Relaxed structures from a DFT study of a Si dangling bond (backed by three N) near the interface of Si3N4 on the polar faces of GaN

They can include metastable forms and reference structures, such as a clean host or a free molecule. Learned potentials proposed many of the starting structures, and made any amorphous part.

A reaction's end (FGa75H21N146Si50, net moment 1 μB), relaxed in r2SCAN:
293
Lattice="11.4786 0 0 -0.4415 11.4701 0 -0.2932 -0.2245 23.9293" pbc="T T T"
H 7.245 10.309 0.023
N 10.164 1.239 0.446
N 0.036 6.637 0.546
N 9.187 4.412 0.69
N 1.689 0.439 0.841
N 6.996 1.973 0.797
N 3.842 2.72 0.843
N 0.765 3.573 0.841
N 6.134 4.987 0.768
N 2.17 8.864 0.831
N 10.541 9.643 0.783
N 4.306 11.098 0.783
N 3.061 5.783 0.865
N 8.306 7.362 0.927
N 5.267 8.086 0.894
N 7.42 10.411 1.011
Ga 8.741 2.506 1.254
Ga 10.137 7.847 1.348
Ga 9.235 10.979 1.317
Ga 6.532 0.281 1.449
Ga 0.406 1.685 1.361
Ga 5.695 3.178 1.411
Ga 10.954 4.882 1.422
Ga 4.755 6.269 1.416
Ga 1.787 7.036 1.367
Ga 0.844 10.19 1.386
Ga 3.375 0.907 1.457
Ga 2.587 4.093 1.467
Ga 7.848 5.567 1.462
Ga 3.92 9.345 1.493
Ga 7.001 8.622 1.559
N 0.358 1.748 3.338
N 8.799 2.512 3.27
N 10.97 4.84 3.341
N 10.108 7.854 3.31
N 9.223 10.945 3.296
N 6.536 0.204 3.401
N 3.476 0.955 3.406
N 5.657 3.267 3.37
N 2.573 4.01 3.409
N 7.877 5.557 3.381
N 4.817 6.324 3.385
N 1.695 7.097 3.351
N 3.912 9.371 3.411
N 0.817 10.13 3.36
N 7.005 8.62 3.463
Ga 1.683 0.457 3.989
Ga 10.094 1.244 3.992
Ga 7.015 2.003 3.961
Ga 3.903 2.741 4.029
Ga 0.805 3.516 3.999
Ga 9.213 4.275 3.983
Ga 6.104 5.037 4.021
Ga 3.027 5.814 3.984
Ga -0.049 6.61 4.017
Ga 8.354 7.343 4.017
Ga 2.124 8.869 4.021
Ga 10.533 9.654 3.975
Ga 7.459 10.435 4.006
Ga 5.231 8.091 4.058
Ga 4.346 11.165 4.056
N 7.01 1.995 5.931
N 9.217 4.282 5.934
N 3.024 5.813 5.948
N 10.53 9.655 5.935
N 1.689 0.465 5.96
N 10.095 1.231 5.955
N 3.904 2.75 5.978
N 0.811 3.518 5.954
N 6.117 5.04 5.962
N -0.064 6.59 5.962
N 8.345 7.352 5.957
N 5.229 8.103 5.991
N 2.132 8.883 5.969
N 7.456 10.422 5.958
N 4.345 11.167 5.999
Ga 6.562 0.216 6.599
Ga 3.448 0.973 6.621
Ga 0.381 1.739 6.624
Ga 8.765 2.5 6.587
Ga 5.676 3.251 6.593
Ga 2.579 4.031 6.6
Ga 10.982 4.796 6.591
Ga 7.886 5.56 6.564
Ga 4.786 6.307 6.6
Ga 1.714 7.093 6.593
Ga 10.105 7.886 6.601
Ga 7.006 8.633 6.576
Ga 3.896 9.379 6.612
Ga 0.81 10.158 6.62
Ga 9.218 10.919 6.61
N 8.761 2.505 8.539
N 5.669 3.244 8.543
N 10.994 4.798 8.543
N 7.882 5.573 8.501
N 4.791 6.296 8.546
N 1.719 7.097 8.534
N 10.111 7.913 8.55
N 6.999 8.635 8.519
N 3.894 9.365 8.55
N 6.55 0.203 8.56
N 3.447 0.975 8.575
N 0.39 1.735 8.596
N 2.579 4.026 8.557
N 0.818 10.156 8.591
N 9.217 10.917 8.57
Ga 9.207 4.309 9.13
Ga -0.052 6.609 9.138
Ga 8.337 7.362 9.121
Ga 5.236 8.091 9.139
Ga 10.088 1.236 9.197
Ga 6.995 1.987 9.19
Ga 3.899 2.758 9.216
Ga 0.835 3.521 9.241
Ga 6.131 5.025 9.157
Ga 3.015 5.808 9.197
Ga 2.135 8.867 9.222
Ga 7.446 10.405 9.188
Ga 4.32 11.15 9.175
Ga 1.708 0.45 9.283
Ga 10.548 9.688 9.284
N 8.348 7.384 11.035
N 10.065 1.251 11.137
N 9.201 4.348 11.054
N 6.144 4.992 11.107
N 3.007 5.81 11.142
N -0.056 6.644 11.056
N 5.248 8.056 11.074
N 4.279 11.102 11.11
N 6.996 1.969 11.158
N 3.898 2.764 11.169
N 0.829 3.534 11.237
N 2.147 8.841 11.178
N 7.432 10.402 11.155
N 1.718 0.435 11.263
N 10.556 9.75 11.317
Ga 10.966 4.876 11.65
Ga 6.478 0.163 11.715
Ga 8.776 2.573 11.702
Ga 7.873 5.631 11.716
Ga 4.799 6.26 11.7
Ga 10.094 7.905 11.733
Ga 7.001 8.595 11.702
Ga 3.934 9.291 11.748
Ga 5.669 3.225 11.777
Ga 1.678 7.059 11.815
Ga 3.49 0.972 11.863
Ga 0.353 1.718 11.853
Ga 2.605 4.059 11.92
Ga 9.129 11.007 11.868
Ga 0.93 10.112 12.01
H 3.756 1.12 13.442
H 0.211 1.522 13.389
N 6.104 -0.006 13.546
N 8.953 2.957 13.557
N 10.805 5.207 13.582
N 8.089 5.782 13.631
N 5.014 6.11 13.595
N 10.001 7.826 13.631
N 6.987 8.288 13.591
N 1.405 7.134 13.738
N 4.059 8.69 13.735
N 2.949 4.28 13.792
N 9.032 -0.007 13.931
N 5.573 3.136 13.859
H -0.005 4.541 14.001
N 1.566 9.821 13.958
H 6.54 3.391 14.099
Si 9.163 4.581 14.075
H 4.265 9.626 14.119
Si 8.404 7.425 14.15
Si 5.495 7.619 14.189
Si 4.551 4.658 14.348
Si -0.213 6.844 14.265
H 0.456 2.653 14.451
Si 2.386 8.343 14.478
H 9.329 10.965 14.479
Si 5.602 1.328 14.574
Si 6.963 11.168 14.615
Si 8.839 1.712 14.71
N 0.561 3.394 15.149
N 7.26 1.366 15.273
Si 2.182 3.906 15.264
Si 0.896 10.599 15.255
N 1.521 0.806 15.51
N 9.247 4.356 15.744
N 10.671 10.644 15.683
N 3.372 2.737 15.848
N 4.659 0.455 15.902
N 10.098 1.839 15.915
N 5.686 7.664 15.895
N 8.472 7.86 15.859
N 6.597 10.174 15.93
N -0.386 6.796 16.017
H 7.084 3.96 16.101
N 4.676 4.846 16.076
Si 10.633 3.457 16.176
N 2.803 8.047 16.165
Si -0.102 0.804 16.285
Si 3.024 1.176 16.281
H 9.086 5.143 16.356
N 1.944 5.255 16.39
Si 7.037 8.584 16.443
Si 9.808 7.591 16.901
Si 4.373 7.925 16.897
N 1.292 10.028 16.899
Si 5.275 10.863 16.917
Si 4.542 3.353 16.977
H 6.411 2.057 17.074
Si 3.433 5.4 17.201
Si 0.503 5.756 17.153
Si -0.359 10.197 17.303
N 4.252 9.576 17.532
N 11.086 4.205 17.62
Si 2.516 9.168 17.604
N 5.68 2.352 17.727
F 6.804 5.999 17.803
N 2.594 1.351 17.929
N 10.307 8.916 17.948
N -0.139 0.314 18.009
N 9.417 6.435 18.099
N 4.034 6.707 18.105
N 6.856 0.121 18.176
N 3.495 4.007 18.198
N 7.094 8.77 18.155
H 2.04 0.614 18.338
N 0.623 6.753 18.588
H 8.755 2.143 18.662
Si 7.993 5.977 18.849
Si 2.677 2.731 18.936
Si 7.376 10.362 18.882
N 9.658 2.202 19.128
Si 10.093 3.877 19.065
Si 5.912 1.271 19.155
N 2.115 8.853 19.342
Si 10.371 0.68 19.426
N 8.382 4.418 19.369
Si 10.595 6.518 19.383
N 8.984 10.671 19.511
Si 6.508 8.129 19.715
Si 10.116 9.297 19.651
Si 4.284 6.271 19.821
Si 1.623 7.269 19.945
N 4.98 -0.07 19.957
N 1.306 3.027 19.971
N 3.821 2.298 20.12
N 10.951 4.981 20.082
N 5.436 4.898 20.177
N 7.508 6.863 20.247
N 2.576 5.857 20.284
N 9.91 7.771 20.326
N 4.904 7.918 20.273
N 6.646 9.754 20.32
N 6.406 2.468 20.374
N 2.147 0.319 20.514
Si 7.121 4.028 20.451
Si 1.144 4.654 20.623
N -0.022 9.889 20.606
Si 1.724 10.064 20.589
Si 3.78 0.74 20.799
Si 4.9 3.366 20.761
Si 4.785 9.734 20.807
N 10.995 0.935 21.143
Si 1.136 1.598 21.061
H -0.382 10.702 21.123
Si 8.705 7.375 21.479
H 0.177 8.233 21.525
N 0.714 7.367 21.564
N 3.142 9.873 21.684
Si 7.265 10.096 21.92
N 8.368 0.287 22.151
N 7.367 4.302 22.185
N 0.784 4.831 22.331
N 8.21 8.748 22.324
N 4.519 3.636 22.419
N 9.553 6.027 22.365
N 5.535 10.146 22.409
H 7.568 0.826 22.506
N 4.082 0.94 22.476
Si 9.808 1.261 22.504
N 1.68 2.302 22.544
N 10.126 3.037 22.523
H 5.498 6.123 22.567
Si -0.154 6.239 22.654
Si 8.974 4.398 22.844
Si 5.788 4.726 22.948
Si 0.386 3.354 23.049
Si 4.055 10.828 22.963
Si 3.432 2.406 23.052
H 1.936 8.638 23.738
H 10.178 9.403 23.691
H 7.958 7.291 23.846
H 5.012 7.916 23.803

A reaction's end (FGa75H21N146Si50, net moment 1 μB), relaxed in HSE06:
293
Lattice="11.4786 0 0 -0.4415 11.4701 0 -0.2932 -0.2245 23.9293" pbc="T T T"
H 7.28 10.295 0.02
N 10.174 1.229 0.446
N 0.058 6.628 0.556
N 9.205 4.403 0.697
N 7.009 1.965 0.827
N 3.855 2.708 0.843
N 0.781 3.564 0.836
N 6.147 4.979 0.778
N 2.184 8.855 0.84
N 10.554 9.632 0.795
N 4.324 11.082 0.769
N 1.701 0.429 0.865
N 3.074 5.774 0.895
N 8.322 7.353 0.937
N 5.283 8.075 0.903
N 7.434 10.401 1.011
Ga 8.756 2.498 1.252
Ga 9.246 10.968 1.318
Ga 6.546 0.265 1.443
Ga 3.395 0.893 1.449
Ga 0.417 1.679 1.357
Ga 5.705 3.17 1.414
Ga 10.972 4.874 1.419
Ga 4.771 6.26 1.423
Ga 1.801 7.029 1.377
Ga 10.153 7.836 1.353
Ga 0.854 10.178 1.39
Ga 2.599 4.078 1.467
Ga 7.864 5.557 1.463
Ga 3.935 9.337 1.491
Ga 7.017 8.615 1.561
N 0.367 1.741 3.339
N 8.811 2.504 3.275
N 10.982 4.831 3.342
N 10.119 7.843 3.318
N 9.233 10.936 3.302
N 6.545 0.192 3.402
N 3.489 0.944 3.405
N 5.665 3.259 3.377
N 2.582 3.998 3.412
N 7.888 5.548 3.386
N 4.829 6.316 3.395
N 1.705 7.089 3.362
N 3.922 9.362 3.414
N 0.826 10.119 3.367
N 7.015 8.611 3.468
Ga 1.694 0.449 3.978
Ga 10.104 1.235 3.99
Ga 7.025 1.993 3.952
Ga 3.912 2.73 4.027
Ga 0.814 3.507 3.997
Ga 9.225 4.266 3.981
Ga 6.115 5.028 4.022
Ga 3.037 5.803 3.98
Ga -0.04 6.6 4.018
Ga 8.364 7.333 4.017
Ga 2.135 8.861 4.022
Ga 10.542 9.645 3.976
Ga 7.468 10.426 4.005
Ga 5.242 8.083 4.058
Ga 4.357 11.155 4.054
N 7.016 1.985 5.93
N 9.224 4.274 5.935
N 3.03 5.803 5.949
N 10.536 9.646 5.938
N 1.696 0.456 5.957
N 10.101 1.221 5.957
N 3.909 2.741 5.98
N 0.817 3.509 5.955
N 6.123 5.031 5.966
N -0.058 6.582 5.966
N 8.351 7.343 5.961
N 5.235 8.095 5.995
N 2.139 8.874 5.973
N 7.462 10.412 5.96
N 4.351 11.157 6
Ga 6.568 0.207 6.593
Ga 3.453 0.962 6.615
Ga 0.388 1.729 6.617
Ga 8.771 2.491 6.579
Ga 5.681 3.241 6.586
Ga 2.584 4.023 6.595
Ga 10.987 4.788 6.587
Ga 7.893 5.552 6.561
Ga 4.791 6.298 6.596
Ga 1.72 7.084 6.591
Ga 10.111 7.877 6.599
Ga 7.012 8.624 6.575
Ga 3.902 9.37 6.611
Ga 0.817 10.15 6.615
Ga 9.224 10.909 6.606
N 8.765 2.496 8.535
N 5.671 3.237 8.543
N 10.995 4.791 8.541
N 7.884 5.565 8.5
N 4.791 6.288 8.547
N 1.721 7.088 8.536
N 7 8.626 8.522
N 6.552 0.192 8.559
N 3.45 0.964 8.574
N 0.394 1.727 8.593
N 2.58 4.02 8.558
N 10.113 7.904 8.551
N 3.896 9.355 8.553
N 0.821 10.148 8.589
N 9.219 10.907 8.57
Ga 9.209 4.3 9.121
Ga 6.132 5.019 9.148
Ga -0.05 6.601 9.135
Ga 8.338 7.354 9.116
Ga 5.237 8.081 9.137
Ga 10.091 1.226 9.187
Ga 7 1.977 9.174
Ga 3.898 2.749 9.204
Ga 0.834 3.514 9.23
Ga 3.016 5.802 9.196
Ga 2.136 8.859 9.219
Ga 7.448 10.396 9.184
Ga 4.323 11.14 9.171
Ga 1.71 0.441 9.276
Ga 10.55 9.679 9.279
N 9.199 4.34 11.047
N 8.344 7.376 11.032
N 10.066 1.241 11.129
N 6.997 1.96 11.144
N 6.142 4.986 11.105
N 3.004 5.805 11.149
N -0.058 6.634 11.056
N 5.244 8.043 11.078
N 4.28 11.09 11.11
N 3.893 2.758 11.166
N 0.823 3.529 11.229
N 2.143 8.833 11.18
N 7.431 10.393 11.157
N 1.718 0.428 11.258
N 10.556 9.742 11.315
Ga 10.957 4.87 11.649
Ga 6.478 0.158 11.705
Ga 8.778 2.562 11.688
Ga 5.67 3.213 11.736
Ga 7.875 5.622 11.709
Ga 4.799 6.249 11.7
Ga 10.091 7.896 11.725
Ga 6.998 8.584 11.698
Ga 3.928 9.279 11.742
Ga 0.352 1.711 11.84
Ga 1.669 7.056 11.821
Ga 3.489 0.959 11.855
Ga 2.593 4.052 11.895
Ga 9.13 11 11.86
Ga 0.928 10.107 12.007
H 3.736 1.119 13.44
H 0.217 1.532 13.387
N 6.111 0.024 13.539
N 8.949 2.947 13.537
N 10.789 5.2 13.583
N 8.075 5.767 13.627
N 5.005 6.071 13.616
N 9.986 7.812 13.618
N 6.969 8.259 13.584
N 1.387 7.135 13.747
N 4.051 8.663 13.74
N 2.915 4.264 13.799
N 9.029 0.001 13.937
N 5.567 3.125 13.859
H -0.027 4.537 14.006
N 1.572 9.825 13.963
H 6.535 3.395 14.065
Si 9.15 4.568 14.071
Si 8.395 7.409 14.145
H 4.266 9.594 14.124
Si 5.485 7.599 14.187
Si 4.524 4.594 14.293
Si -0.236 6.838 14.27
H 0.425 2.666 14.466
Si 2.372 8.342 14.487
H 9.327 10.98 14.489
Si 5.621 1.337 14.579
Si 6.961 11.188 14.611
Si 8.847 1.722 14.711
N 0.53 3.404 15.165
N 7.265 1.383 15.28
Si 2.137 3.919 15.273
Si 0.919 10.624 15.259
N 1.547 0.837 15.504
N 9.188 4.313 15.731
N 10.698 10.671 15.675
N 8.467 7.87 15.836
N 4.669 0.508 15.904
N 10.104 1.838 15.909
N 3.393 2.821 15.864
N 5.689 7.628 15.903
N 6.556 10.173 15.893
N -0.418 6.787 16.016
N 4.744 4.843 16.102
Si 10.588 3.465 16.188
N 2.798 8.043 16.174
Si -0.085 0.821 16.29
Si 3.043 1.227 16.266
H 5.531 5.469 16.296
H 8.924 5.053 16.365
N 1.916 5.252 16.412
Si 7.043 8.602 16.421
Si 9.777 7.587 16.915
Si 4.373 7.939 16.9
N 1.302 10.052 16.896
Si 5.288 10.88 16.926
H 6.433 2.066 17.082
Si 4.542 3.325 17.055
Si 0.44 5.758 17.167
Si 3.338 5.401 17.293
Si -0.356 10.209 17.299
F 7.026 5.505 17.435
N 4.248 9.587 17.507
N 11.04 4.223 17.622
Si 2.511 9.173 17.601
N 5.711 2.359 17.743
N 2.612 1.383 17.912
N 10.309 8.926 17.935
N -0.131 0.33 18.004
N 9.351 6.46 18.117
N 4.055 6.69 18.086
N 7.143 8.816 18.11
N 6.865 0.125 18.178
N 3.494 4.001 18.228
H 2.094 0.615 18.314
N 0.575 6.751 18.589
H 8.714 2.147 18.764
Si 7.831 6.005 18.788
Si 7.385 10.353 18.893
Si 2.678 2.713 18.977
N 9.656 2.217 19.134
Si 10.032 3.908 19.073
Si 5.934 1.268 19.182
N 2.115 8.84 19.322
Si 10.377 0.694 19.429
N 8.358 4.449 19.374
Si 10.528 6.52 19.386
N 8.997 10.685 19.512
Si 6.534 7.987 19.612
Si 10.123 9.306 19.646
Si 4.309 6.29 19.832
Si 1.595 7.263 19.932
N 5.016 -0.073 19.959
N 1.311 3.029 19.98
N 3.843 2.281 20.127
N 10.932 4.985 20.083
N 5.431 4.894 20.187
N 2.564 5.857 20.236
N 9.919 7.793 20.343
N 4.906 7.915 20.261
N 6.667 9.679 20.303
N 6.423 2.483 20.382
N 7.543 6.823 20.367
N 2.167 0.32 20.494
Si 7.131 4.063 20.468
Si 1.127 4.663 20.61
N 0.002 9.897 20.579
Si 1.744 10.06 20.571
Si 3.804 0.71 20.807
Si 4.92 3.353 20.774
Si 4.845 9.695 20.792
N 11.013 0.935 21.144
Si 1.152 1.591 21.063
H -0.356 10.703 21.104
Si 8.729 7.385 21.515
H 0.168 8.217 21.512
N 0.722 7.362 21.561
N 3.173 9.888 21.651
Si 7.297 10.07 21.893
N 8.386 0.279 22.133
N 7.38 4.297 22.205
N 0.8 4.824 22.324
H 7.576 0.821 22.444
N 4.538 3.622 22.429
N 9.587 6.025 22.394
N 8.272 8.774 22.367
N 5.565 10.134 22.395
N 4.098 0.928 22.48
Si 9.819 1.254 22.502
N 1.697 2.292 22.544
N 10.14 3.03 22.532
H 5.496 6.108 22.576
Si -0.137 6.229 22.657
Si 8.994 4.4 22.85
Si 4.086 10.813 22.943
Si 0.398 3.346 23.042
Si 5.804 4.715 22.957
Si 3.448 2.393 23.051
H 1.944 8.626 23.749
H 10.166 9.386 23.706
H 5.031 7.901 23.815
H 7.979 7.287 23.858

A reaction's end (FGa75H21N146Si50, net moment 1 μB), relaxed in HSE06 under constraints:
293
Lattice="11.4786 0 0 -0.4415 11.4701 0 -0.2932 -0.2245 23.9293" pbc="T T T"
H 7.267 10.291 0.027
N 10.169 1.235 0.445
N 0.047 6.634 0.553
N 9.193 4.41 0.69
N 7.002 1.97 0.821
N 3.847 2.717 0.842
N 0.772 3.571 0.837
N 6.141 4.984 0.769
N 2.178 8.861 0.842
N 10.549 9.638 0.797
N 4.314 11.091 0.777
N 1.695 0.435 0.863
N 3.066 5.78 0.89
N 8.315 7.359 0.939
N 5.276 8.082 0.905
N 7.427 10.405 1.016
Ga 8.748 2.503 1.254
Ga 9.241 10.974 1.322
Ga 6.539 0.273 1.449
Ga 0.412 1.685 1.361
Ga 5.699 3.176 1.413
Ga 10.962 4.879 1.419
Ga 4.764 6.265 1.422
Ga 1.794 7.034 1.377
Ga 10.146 7.843 1.358
Ga 0.85 10.185 1.396
Ga 3.386 0.903 1.456
Ga 2.591 4.086 1.47
Ga 7.855 5.563 1.464
Ga 3.928 9.342 1.497
Ga 7.009 8.619 1.569
N 0.363 1.745 3.34
N 8.806 2.508 3.274
N 10.976 4.835 3.341
N 10.115 7.848 3.32
N 9.228 10.941 3.303
N 6.541 0.197 3.404
N 3.485 0.95 3.408
N 5.661 3.264 3.374
N 2.578 4.003 3.413
N 7.883 5.551 3.385
N 4.825 6.319 3.392
N 1.701 7.093 3.361
N 3.918 9.367 3.417
N 0.823 10.125 3.369
N 7.011 8.615 3.472
Ga 1.69 0.454 3.985
Ga 10.1 1.24 3.994
Ga 7.021 1.998 3.957
Ga 3.909 2.735 4.031
Ga 0.81 3.512 4
Ga 9.22 4.27 3.984
Ga 6.111 5.032 4.025
Ga 3.033 5.808 3.984
Ga -0.043 6.603 4.021
Ga 8.36 7.336 4.022
Ga 2.131 8.865 4.027
Ga 10.538 9.649 3.98
Ga 7.464 10.43 4.011
Ga 5.237 8.086 4.063
Ga 4.353 11.159 4.059
N 7.014 1.988 5.931
N 9.222 4.276 5.936
N 10.535 9.648 5.94
N 1.695 0.458 5.961
N 10.1 1.224 5.958
N 3.909 2.743 5.981
N 0.816 3.512 5.956
N 6.122 5.034 5.966
N 3.029 5.806 5.95
N -0.059 6.584 5.967
N 8.35 7.345 5.963
N 5.234 8.097 5.997
N 2.138 8.876 5.975
N 7.461 10.415 5.963
N 4.35 11.16 6.003
Ga 6.567 0.209 6.6
Ga 3.453 0.965 6.622
Ga 0.387 1.732 6.622
Ga 8.77 2.493 6.585
Ga 5.681 3.244 6.592
Ga 2.584 4.025 6.6
Ga 10.987 4.79 6.591
Ga 7.891 5.554 6.566
Ga 4.79 6.3 6.602
Ga 1.72 7.086 6.595
Ga 10.11 7.879 6.603
Ga 7.011 8.626 6.58
Ga 3.902 9.372 6.616
Ga 0.816 10.152 6.621
Ga 9.223 10.912 6.612
N 8.765 2.496 8.538
N 5.673 3.237 8.544
N 10.999 4.791 8.543
N 7.886 5.566 8.503
N 4.794 6.289 8.55
N 1.724 7.088 8.538
N 7.002 8.627 8.525
N 6.554 0.193 8.562
N 3.453 0.965 8.578
N 0.396 1.727 8.594
N 2.584 4.02 8.559
N 10.115 7.904 8.553
N 3.898 9.356 8.556
N 0.822 10.148 8.593
N 9.22 10.907 8.572
Ga 9.212 4.301 9.125
Ga -0.048 6.602 9.138
Ga 8.34 7.355 9.121
Ga 5.24 8.081 9.143
Ga 10.093 1.226 9.19
Ga 6.999 1.978 9.184
Ga 3.903 2.75 9.214
Ga 0.839 3.514 9.236
Ga 6.134 5.018 9.157
Ga 3.019 5.801 9.201
Ga 2.139 8.859 9.223
Ga 7.449 10.397 9.191
Ga 4.326 11.141 9.179
Ga 1.713 0.441 9.28
Ga 10.552 9.679 9.286
N 9.206 4.339 11.047
N 8.349 7.376 11.035
N 10.071 1.238 11.129
N 6.147 4.983 11.11
N -0.054 6.636 11.057
N 5.25 8.043 11.082
N 4.286 11.089 11.116
N 6.997 1.959 11.152
N 3.901 2.756 11.171
N 0.835 3.527 11.232
N 3.011 5.804 11.15
N 2.149 8.832 11.181
N 7.434 10.392 11.162
N 1.723 0.425 11.26
N 10.558 9.74 11.32
Ga 10.968 4.867 11.645
Ga 6.482 0.156 11.719
Ga 8.781 2.559 11.686
Ga 7.88 5.621 11.713
Ga 4.805 6.248 11.71
Ga 10.095 7.894 11.734
Ga 7.004 8.583 11.706
Ga 3.934 9.278 11.748
Ga 0.358 1.71 11.842
Ga 5.674 3.214 11.764
Ga 1.676 7.052 11.822
Ga 3.495 0.959 11.861
Ga 2.607 4.051 11.912
Ga 9.133 11 11.867
Ga 0.932 10.104 12.008
H 3.745 1.112 13.444
H 0.219 1.519 13.386
N 8.955 2.942 13.53
N 6.117 0.015 13.555
N 10.809 5.195 13.574
N 8.093 5.765 13.625
N 5.018 6.083 13.615
N 9.995 7.808 13.629
N 6.981 8.263 13.593
N 1.398 7.127 13.746
N 4.055 8.668 13.742
N 2.943 4.272 13.801
N 9.032 0.001 13.942
N 5.577 3.127 13.874
H -0.009 4.53 13.999
N 1.568 9.812 13.964
H 6.545 3.388 14.09
Si 9.17 4.564 14.059
H 4.265 9.6 14.127
Si 8.401 7.405 14.154
Si 5.493 7.602 14.194
Si 4.544 4.623 14.339
Si -0.223 6.83 14.269
H 0.458 2.645 14.463
Si 2.38 8.335 14.486
H 9.327 10.978 14.493
Si 5.62 1.336 14.588
Si 6.97 11.186 14.629
Si 8.85 1.728 14.715
N 0.557 3.391 15.153
N 7.27 1.382 15.291
Si 2.164 3.911 15.268
Si 0.902 10.595 15.26
N 1.529 0.803 15.508
N 9.257 4.31 15.708
N 10.681 10.645 15.682
N 3.363 2.757 15.85
N 4.664 0.478 15.906
N 10.115 1.831 15.909
N 5.686 7.656 15.904
N 8.472 7.874 15.851
N 6.587 10.177 15.928
N -0.397 6.785 16.019
N 4.718 4.826 16.104
Si 10.629 3.455 16.176
N 2.802 8.041 16.177
Si -0.092 0.8 16.286
Si 3.024 1.185 16.275
H 8.905 5.003 16.346
N 1.941 5.253 16.403
Si 7.04 8.589 16.44
H 6.028 5.237 16.451
F 7.021 5.258 16.714
Si 9.792 7.577 16.905
Si 4.375 7.936 16.903
N 1.291 10.032 16.901
Si 5.278 10.871 16.924
Si 4.51 3.315 17.009
H 6.412 2.064 17.078
Si 3.413 5.394 17.23
Si 0.476 5.752 17.16
Si -0.363 10.196 17.304
N 4.244 9.584 17.523
N 11.068 4.213 17.62
Si 2.511 9.167 17.603
N 5.678 2.348 17.73
N 2.595 1.363 17.923
N 10.303 8.913 17.943
N -0.141 0.317 18.006
N 9.373 6.443 18.108
N 4.069 6.692 18.096
N 6.851 0.123 18.181
N 3.485 4 18.211
N 7.097 8.778 18.153
H 2.067 0.61 18.337
N 0.591 6.745 18.593
H 8.734 2.146 18.678
Si 7.886 6.039 18.843
Si 7.374 10.362 18.887
Si 2.668 2.722 18.956
Si 10.043 3.906 19.049
N 9.643 2.219 19.122
Si 5.909 1.275 19.164
N 8.339 4.453 19.342
N 2.112 8.844 19.333
Si 10.366 0.696 19.422
Si 10.549 6.519 19.383
N 8.984 10.681 19.503
Si 10.116 9.305 19.643
Si 6.524 8.095 19.709
Si 4.284 6.283 19.826
Si 1.598 7.266 19.938
N 4.99 -0.067 19.959
N 1.3 3.032 19.975
N 3.822 2.291 20.126
N 10.919 4.982 20.083
N 5.424 4.905 20.184
N 2.564 5.863 20.26
N 7.522 6.878 20.35
N 9.913 7.787 20.336
N 4.904 7.923 20.259
N 6.653 9.739 20.322
N 6.402 2.485 20.369
Si 7.11 4.056 20.445
N 2.149 0.322 20.505
Si 1.118 4.662 20.611
N -0.014 9.898 20.586
Si 1.729 10.064 20.575
Si 3.783 0.727 20.807
Si 4.9 3.364 20.765
Si 4.806 9.734 20.8
N 10.996 0.943 21.139
Si 1.137 1.601 21.059
H -0.371 10.71 21.102
Si 8.727 7.406 21.516
H 0.163 8.225 21.511
N 0.711 7.367 21.561
N 3.156 9.89 21.663
Si 7.281 10.107 21.916
N 8.371 0.302 22.143
N 7.372 4.305 22.183
N 0.783 4.831 22.323
N 4.526 3.631 22.422
N 9.566 6.039 22.387
N 8.252 8.793 22.355
N 5.545 10.149 22.401
N 4.082 0.937 22.48
H 7.564 0.851 22.452
Si 9.812 1.266 22.506
N 1.683 2.302 22.542
N 10.131 3.04 22.53
H 5.492 6.116 22.571
Si -0.149 6.238 22.657
Si 8.98 4.406 22.844
Si 5.795 4.72 22.948
Si 0.388 3.355 23.045
Si 4.066 10.826 22.955
Si 3.435 2.404 23.05
H 10.171 9.396 23.708
H 5.024 7.91 23.817
H 1.938 8.634 23.751
H 7.971 7.288 23.86
